Relaxed surfaces of NiVO4 (C2/c)

Miller indices refer to the conventional cell with roughly a = 5.5 Å, b = 8.1 Å, c = 6.0 Å, beta = 95.0°. A slab's termination, or an adsorbate's site, needn't be the most stable one. Unless it was free, the lattice is the bulk crystal's, which may come from another functional.

A (001) slab (8 Ni, 32 O and 8 V atoms), relaxed in r2SCAN:
48
Lattice="5.4999 0 0 0 8.0755 0 0 0 26.4871" pbc="T T F"
O 2.535 1.834 7.322
O 5.43 5.922 7.263
Ni 2.653 3.62 7.575
V 5.387 5.231 8.691
O 1.37 4.184 8.83
O 3.963 4.186 8.768
V 2.522 1.054 8.861
O 1.09 0.084 8.996
O 3.923 0.055 9.042
O 2.534 2.196 10.087
O 5.301 6.262 10.07
Ni 2.556 4.025 10.289
Ni 5.288 8.051 10.273
O 5.278 1.841 10.432
O 2.553 5.863 10.424
V 5.22 2.852 11.749
O 3.766 3.874 11.736
V 2.508 6.888 11.712
O 1.054 7.913 11.677
O 4.02 7.913 11.739
O 1.183 3.888 11.817
O 5.158 1.862 13.074
O 2.403 5.925 13.055
Ni 5.18 8.071 13.222
Ni 2.368 4.053 13.254
O 2.389 2.187 13.401
O 5.145 6.199 13.421
O 0.865 0.161 14.659
O 3.782 0.175 14.74
V 2.328 1.197 14.726
O 3.528 4.211 14.737
O 0.994 4.211 14.799
V 5.04 5.236 14.764
O 2.27 2.208 16.043
O 4.995 6.262 16.051
Ni 4.991 0.024 16.186
Ni 2.26 4.074 16.203
O 5.014 1.852 16.388
O 2.246 5.862 16.406
O 3.625 3.994 17.433
O 0.958 3.965 17.48
V 5.026 2.995 17.614
O 0.678 7.94 17.645
O 3.585 7.938 17.707
V 2.161 6.893 17.784
Ni 4.895 0.429 18.9
O 5.012 2.215 19.153
O 2.118 6.203 19.212

A (001) slab with OH added as an adsorbate (1 H, 16 Ni, 65 O and 16 V atoms, net moment 1 μB), relaxed in r2SCAN with the first 50 atoms held:
98
Lattice="5.4999 8.0755 0 -5.4999 8.0755 0 0 0 26.4871" pbc="T T F"
O -0.07 5.922 6.013
O -0.07 13.997 6.013
O -2.964 9.91 6.072
O 2.535 9.91 6.072
Ni -2.847 11.695 6.325
Ni 2.653 11.695 6.325
V -0.113 5.231 7.441
V -0.113 13.307 7.441
O -1.537 4.186 7.518
O -1.537 12.262 7.518
O 1.37 4.184 7.58
V -2.978 9.13 7.611
V 2.522 9.13 7.611
O 1.37 12.26 7.58
O -4.41 8.16 7.746
O 1.09 8.16 7.746
O -1.577 8.131 7.792
O 3.923 8.131 7.792
O -0.199 6.262 8.82
O -2.966 10.272 8.837
O 2.534 10.272 8.837
O -0.199 14.338 8.82
Ni 2.556 4.025 9.039
Ni -0.212 8.051 9.023
Ni 5.288 8.051 9.023
Ni 2.556 12.1 9.039
O -0.222 1.841 9.182
O -2.947 5.863 9.174
O 2.553 5.863 9.174
O -0.222 9.917 9.182
O -4.446 7.913 10.427
O 1.054 7.913 10.427
V -0.28 2.852 10.499
O -1.734 3.874 10.486
V -2.992 6.888 10.462
V 2.508 6.888 10.462
O -1.48 7.913 10.489
O 4.02 7.913 10.489
V -0.28 10.928 10.499
O -1.734 11.95 10.486
O 1.183 3.888 10.567
O 1.183 11.964 10.567
O -0.342 1.862 11.824
O -3.097 5.925 11.805
O 2.403 5.925 11.805
O -0.342 9.938 11.824
Ni 2.368 4.053 12.004
Ni -0.32 8.071 11.972
Ni 5.18 8.071 11.972
Ni 2.368 12.129 12.004
O 2.379 10.284 12.129
O -0.351 6.198 12.176
O -3.122 10.247 12.158
O -0.333 14.274 12.185
O 0.868 8.226 13.407
O 3.731 8.253 13.397
V 2.334 9.283 13.449
O -1.97 4.234 13.501
V -0.45 5.244 13.529
O -4.667 8.221 13.464
O -1.717 8.259 13.477
V -3.171 9.268 13.486
O -1.957 12.288 13.467
V -0.441 13.307 13.528
O 1.005 4.208 13.562
O 1.014 12.295 13.604
O -0.501 6.268 14.814
O -3.186 10.297 14.782
O 2.359 10.288 14.786
O -0.474 14.35 14.804
Ni 2.305 4.078 14.945
Ni 5.03 8.095 14.922
Ni -0.437 8.15 14.877
O -0.391 10.006 14.99
Ni 2.305 12.123 15.005
O -0.385 1.827 15.147
O 2.274 5.865 15.12
O -3.238 5.839 15.315
O -1.78 12.074 16.118
O -1.787 3.975 16.184
O 0.762 7.994 16.244
O -1.949 8.218 16.179
O 1.043 3.941 16.264
O 3.731 8.002 16.316
V -0.431 10.99 16.323
O 1.054 11.923 16.349
V -0.392 2.975 16.376
V 2.199 6.991 16.416
V -3.15 6.991 16.561
O -4.68 7.81 16.613
Ni 4.92 8.49 17.657
O -0.605 10 17.719
O -0.459 2.197 17.914
O 2.181 6.379 17.882
Ni -1.453 8.4 17.955
O -2.511 6.791 18.103
O -1.226 8.491 19.655
H -0.705 9.294 19.821

A (001) slab with OH added as an adsorbate (1 H, 16 Ni, 65 O and 16 V atoms, net moment 1 μB), relaxed in r2SCAN with the first 50 atoms held:
98
Lattice="5.4999 8.0755 0 -5.4999 8.0755 0 0 0 26.4871" pbc="T T F"
O -0.07 5.922 6.013
O -0.07 13.997 6.013
O -2.964 9.91 6.072
O 2.535 9.91 6.072
Ni -2.847 11.695 6.325
Ni 2.653 11.695 6.325
V -0.113 5.231 7.441
V -0.113 13.307 7.441
O -1.537 4.186 7.518
O -1.537 12.262 7.518
O 1.37 4.184 7.58
V -2.978 9.13 7.611
V 2.522 9.13 7.611
O 1.37 12.26 7.58
O -4.41 8.16 7.746
O 1.09 8.16 7.746
O -1.577 8.131 7.792
O 3.923 8.131 7.792
O -0.199 6.262 8.82
O -2.966 10.272 8.837
O 2.534 10.272 8.837
O -0.199 14.338 8.82
Ni 2.556 4.025 9.039
Ni -0.212 8.051 9.023
Ni 5.288 8.051 9.023
Ni 2.556 12.1 9.039
O -0.222 1.841 9.182
O -2.947 5.863 9.174
O 2.553 5.863 9.174
O -0.222 9.917 9.182
O -4.446 7.913 10.427
O 1.054 7.913 10.427
V -0.28 2.852 10.499
O -1.734 3.874 10.486
V -2.992 6.888 10.462
V 2.508 6.888 10.462
O -1.48 7.913 10.489
O 4.02 7.913 10.489
V -0.28 10.928 10.499
O -1.734 11.95 10.486
O 1.183 3.888 10.567
O 1.183 11.964 10.567
O -0.342 1.862 11.824
O -3.097 5.925 11.805
O 2.403 5.925 11.805
O -0.342 9.938 11.824
Ni 2.368 4.053 12.004
Ni -0.32 8.071 11.972
Ni 5.18 8.071 11.972
Ni 2.368 12.129 12.004
O -3.118 10.275 12.141
O 2.384 10.271 12.131
O -0.323 6.198 12.172
O -0.336 14.278 12.167
O -4.67 8.215 13.434
O -1.782 8.241 13.421
O 0.827 8.226 13.436
O 3.71 8.237 13.42
O -1.934 4.218 13.456
V -0.413 5.235 13.517
V -3.168 9.274 13.463
V 2.329 9.277 13.457
O -1.941 12.298 13.477
V -0.423 13.308 13.51
O 1.031 4.208 13.583
O 1.025 12.278 13.556
O -0.387 6.276 14.794
O -3.118 10.28 14.787
O 2.378 10.288 14.779
O -0.412 14.342 14.79
Ni -0.381 8.101 14.921
Ni 5.116 8.099 14.906
Ni 2.34 12.154 14.927
Ni 2.342 4.066 14.976
O -0.361 1.839 15.077
O -3.156 5.872 15.123
O -0.368 9.915 15.118
O 2.348 5.86 15.202
O -1.742 4.033 16.09
O 1.076 12.022 16.241
O -1.754 12.069 16.157
V -0.402 2.969 16.308
O 1.079 3.891 16.296
O -4.487 7.903 16.427
O -1.552 7.925 16.407
O 4.006 7.98 16.427
V -0.364 11.057 16.352
V -3.035 6.871 16.522
V 2.497 6.932 16.545
O 1.067 7.969 16.453
Ni -0.268 8.493 17.646
Ni -0.185 0.356 17.701
O -0.62 2.121 17.793
O -2.986 6.1 17.899
O -0.407 10.283 17.887
O 2.528 6.245 17.972
O -4.585 8.545 19.048
H -4.536 9.467 19.339

A (001) slab with OH added as an adsorbate (1 H, 16 Ni, 65 O and 16 V atoms, net moment 3 μB), relaxed in r2SCAN with the first 50 atoms held:
98
Lattice="5.4999 8.0755 0 -5.4999 8.0755 0 0 0 26.4871" pbc="T T F"
O -0.07 5.922 6.013
O -0.07 13.997 6.013
O -2.964 9.91 6.072
O 2.535 9.91 6.072
Ni -2.847 11.695 6.325
Ni 2.653 11.695 6.325
V -0.113 5.231 7.441
V -0.113 13.307 7.441
O -1.537 4.186 7.518
O -1.537 12.262 7.518
O 1.37 4.184 7.58
V -2.978 9.13 7.611
V 2.522 9.13 7.611
O 1.37 12.26 7.58
O -4.41 8.16 7.746
O 1.09 8.16 7.746
O -1.577 8.131 7.792
O 3.923 8.131 7.792
O -0.199 6.262 8.82
O -2.966 10.272 8.837
O 2.534 10.272 8.837
O -0.199 14.338 8.82
Ni 2.556 4.025 9.039
Ni -0.212 8.051 9.023
Ni 5.288 8.051 9.023
Ni 2.556 12.1 9.039
O -0.222 1.841 9.182
O -2.947 5.863 9.174
O 2.553 5.863 9.174
O -0.222 9.917 9.182
O -4.446 7.913 10.427
O 1.054 7.913 10.427
V -0.28 2.852 10.499
O -1.734 3.874 10.486
V -2.992 6.888 10.462
V 2.508 6.888 10.462
O -1.48 7.913 10.489
O 4.02 7.913 10.489
V -0.28 10.928 10.499
O -1.734 11.95 10.486
O 1.183 3.888 10.567
O 1.183 11.964 10.567
O -0.342 1.862 11.824
O -3.097 5.925 11.805
O 2.403 5.925 11.805
O -0.342 9.938 11.824
Ni 2.368 4.053 12.004
Ni -0.32 8.071 11.972
Ni 5.18 8.071 11.972
Ni 2.368 12.129 12.004
O -0.342 14.304 12.149
O -0.354 6.206 12.182
O -3.103 10.247 12.202
O 2.401 10.248 12.165
O 0.85 8.26 13.429
O -1.953 4.21 13.471
V -0.442 5.265 13.537
O -4.666 8.255 13.466
O 3.776 8.253 13.548
V 2.33 9.281 13.504
O 1.008 12.245 13.526
O -1.966 12.301 13.473
V -0.435 13.3 13.483
O 1.016 4.249 13.565
O -1.716 8.275 13.591
V -3.156 9.294 13.551
O -0.422 6.285 14.83
O -3.188 10.345 14.838
O 2.312 10.3 14.815
O -0.433 14.258 14.789
Ni 5.087 8.148 14.876
Ni 2.282 12.15 14.916
Ni 2.3 4.149 14.957
O -3.195 5.856 15.022
Ni -0.395 8.147 14.99
O -0.41 2.043 15.108
O 2.35 5.946 15.13
O -0.442 9.982 15.152
O -1.849 4.118 16.138
O -1.811 12.157 16.137
O -4.563 7.972 16.152
O 0.987 8.081 16.198
V -0.459 3.13 16.333
O 1.02 4.045 16.275
O 1.013 12.037 16.253
V -3.165 6.834 16.424
V 2.398 7.081 16.432
O 4.013 8.074 16.432
V -0.457 11.114 16.37
O -1.798 7.943 16.471
Ni -0.026 0.604 17.483
O -0.617 2.232 17.858
O -3.325 6.176 17.863
O 2.298 6.412 17.864
Ni -2.079 9.097 17.946
O -0.75 10.308 17.878
O -3.941 9.119 18.412
H -4.185 9.958 18.833

A (001) slab with OH added as an adsorbate (1 H, 16 Ni, 65 O and 16 V atoms, net moment 1 μB), relaxed in r2SCAN with the first 50 atoms held:
98
Lattice="5.4999 8.0755 0 -5.4999 8.0755 0 0 0 26.4871" pbc="T T F"
O -0.07 5.922 6.013
O -0.07 13.997 6.013
O -2.964 9.91 6.072
O 2.535 9.91 6.072
Ni -2.847 11.695 6.325
Ni 2.653 11.695 6.325
V -0.113 5.231 7.441
V -0.113 13.307 7.441
O -1.537 4.186 7.518
O -1.537 12.262 7.518
O 1.37 4.184 7.58
V -2.978 9.13 7.611
V 2.522 9.13 7.611
O 1.37 12.26 7.58
O -4.41 8.16 7.746
O 1.09 8.16 7.746
O -1.577 8.131 7.792
O 3.923 8.131 7.792
O -0.199 6.262 8.82
O -2.966 10.272 8.837
O 2.534 10.272 8.837
O -0.199 14.338 8.82
Ni 2.556 4.025 9.039
Ni -0.212 8.051 9.023
Ni 5.288 8.051 9.023
Ni 2.556 12.1 9.039
O -0.222 1.841 9.182
O -2.947 5.863 9.174
O 2.553 5.863 9.174
O -0.222 9.917 9.182
O -4.446 7.913 10.427
O 1.054 7.913 10.427
V -0.28 2.852 10.499
O -1.734 3.874 10.486
V -2.992 6.888 10.462
V 2.508 6.888 10.462
O -1.48 7.913 10.489
O 4.02 7.913 10.489
V -0.28 10.928 10.499
O -1.734 11.95 10.486
O 1.183 3.888 10.567
O 1.183 11.964 10.567
O -0.342 1.862 11.824
O -3.097 5.925 11.805
O 2.403 5.925 11.805
O -0.342 9.938 11.824
Ni 2.368 4.053 12.004
Ni -0.32 8.071 11.972
Ni 5.18 8.071 11.972
Ni 2.368 12.129 12.004
O -0.361 6.212 12.129
O -3.167 10.274 12.201
O 2.394 10.26 12.192
O -0.366 14.281 12.214
O -1.722 8.291 13.309
O -1.939 4.217 13.432
O -4.651 8.21 13.435
O 0.869 8.224 13.404
V -0.504 5.27 13.489
O 3.787 8.224 13.538
V -3.203 9.275 13.523
V 2.327 9.253 13.504
O -2.012 12.32 13.538
V -0.481 13.285 13.54
O 0.988 4.301 13.56
O 0.965 12.288 13.595
O -0.633 6.304 14.779
Ni -0.611 8.173 14.8
O 2.206 10.23 14.844
O -3.363 10.388 14.762
O -0.559 14.27 14.887
Ni 2.143 4.115 15.012
Ni 5.027 8.029 14.959
O -0.621 10.009 15.062
Ni 2.221 12.078 15.057
O -0.549 1.744 15.227
O -3.384 5.771 15.408
O 2.168 5.893 15.443
O -2.478 8.251 15.603
O 0.801 3.974 16.23
O -1.978 3.841 16.336
O 0.495 8.077 16.288
V -0.551 2.911 16.441
O -2.118 11.923 16.357
V -3.286 7.086 16.464
V -0.853 10.778 16.521
O -5.011 7.769 16.581
O 0.708 11.8 16.555
V 1.694 6.844 16.794
H -0.135 13.474 16.769
O 3.106 7.614 17.387
O 0.356 12.906 17.401
O -2.306 6.938 17.834
Ni 4.684 8.421 17.769
O -1.02 9.691 17.799
Ni -0.606 7.8 17.867
O -0.488 2.108 17.969
O 0.761 6.329 18.082

A (001) slab (16 Ni, 64 O and 16 V atoms), relaxed in r2SCAN with the first 50 atoms held:
96
Lattice="5.4999 8.0755 0 -5.4999 8.0755 0 0 0 26.4871" pbc="T T F"
O -0.07 5.922 6.013
O -0.07 13.997 6.013
O -2.964 9.91 6.072
O 2.535 9.91 6.072
Ni -2.847 11.695 6.325
Ni 2.653 11.695 6.325
V -0.113 5.231 7.441
V -0.113 13.307 7.441
O -1.537 4.186 7.518
O -1.537 12.262 7.518
O 1.37 4.184 7.58
V -2.978 9.13 7.611
V 2.522 9.13 7.611
O 1.37 12.26 7.58
O -4.41 8.16 7.746
O 1.09 8.16 7.746
O -1.577 8.131 7.792
O 3.923 8.131 7.792
O -0.199 6.262 8.82
O -2.966 10.272 8.837
O 2.534 10.272 8.837
O -0.199 14.338 8.82
Ni 2.556 4.025 9.039
Ni -0.212 8.051 9.023
Ni 5.288 8.051 9.023
Ni 2.556 12.1 9.039
O -0.222 1.841 9.182
O -2.947 5.863 9.174
O 2.553 5.863 9.174
O -0.222 9.917 9.182
O -4.446 7.913 10.427
O 1.054 7.913 10.427
V -0.28 2.852 10.499
O -1.734 3.874 10.486
V -2.992 6.888 10.462
V 2.508 6.888 10.462
O -1.48 7.913 10.489
O 4.02 7.913 10.489
V -0.28 10.928 10.499
O -1.734 11.95 10.486
O 1.183 3.888 10.567
O 1.183 11.964 10.567
O -0.342 1.862 11.824
O -3.097 5.925 11.805
O 2.403 5.925 11.805
O -0.342 9.938 11.824
Ni 2.368 4.053 12.004
Ni -0.32 8.071 11.972
Ni 5.18 8.071 11.972
Ni 2.368 12.129 12.004
O -3.109 10.263 12.15
O -0.356 6.2 12.17
O 2.39 10.263 12.15
O -0.356 14.276 12.169
O -4.635 8.236 13.407
O 0.865 8.235 13.408
O -1.973 4.213 13.487
O 0.992 4.212 13.548
V -0.461 5.237 13.513
O -1.72 8.251 13.489
O 3.78 8.251 13.49
V -3.174 9.273 13.475
V 2.326 9.272 13.475
O -1.973 12.288 13.487
O 0.992 12.287 13.547
V -0.461 13.312 13.513
O -0.505 6.263 14.799
O -3.234 10.284 14.792
O 2.266 10.284 14.792
O -0.505 14.339 14.799
Ni -0.509 8.1 14.936
Ni 4.99 8.1 14.936
Ni 2.257 4.074 14.952
Ni 2.257 12.15 14.953
O -0.489 1.852 15.138
O -0.49 9.927 15.138
O -3.254 5.863 15.158
O 2.246 5.863 15.157
O -1.88 3.991 16.184
O 0.955 3.965 16.228
O 0.954 12.04 16.228
O -1.88 12.067 16.185
V -0.477 2.994 16.365
O -4.817 7.946 16.392
O 0.684 7.946 16.392
V -0.477 11.07 16.365
V -3.338 6.893 16.537
V 2.162 6.894 16.536
O -1.911 7.933 16.466
O 3.589 7.934 16.465
Ni -0.598 8.507 17.651
Ni 4.902 8.506 17.651
O -0.485 2.216 17.905
O -0.485 10.292 17.905
O -3.39 6.201 17.964
O 2.111 6.201 17.964
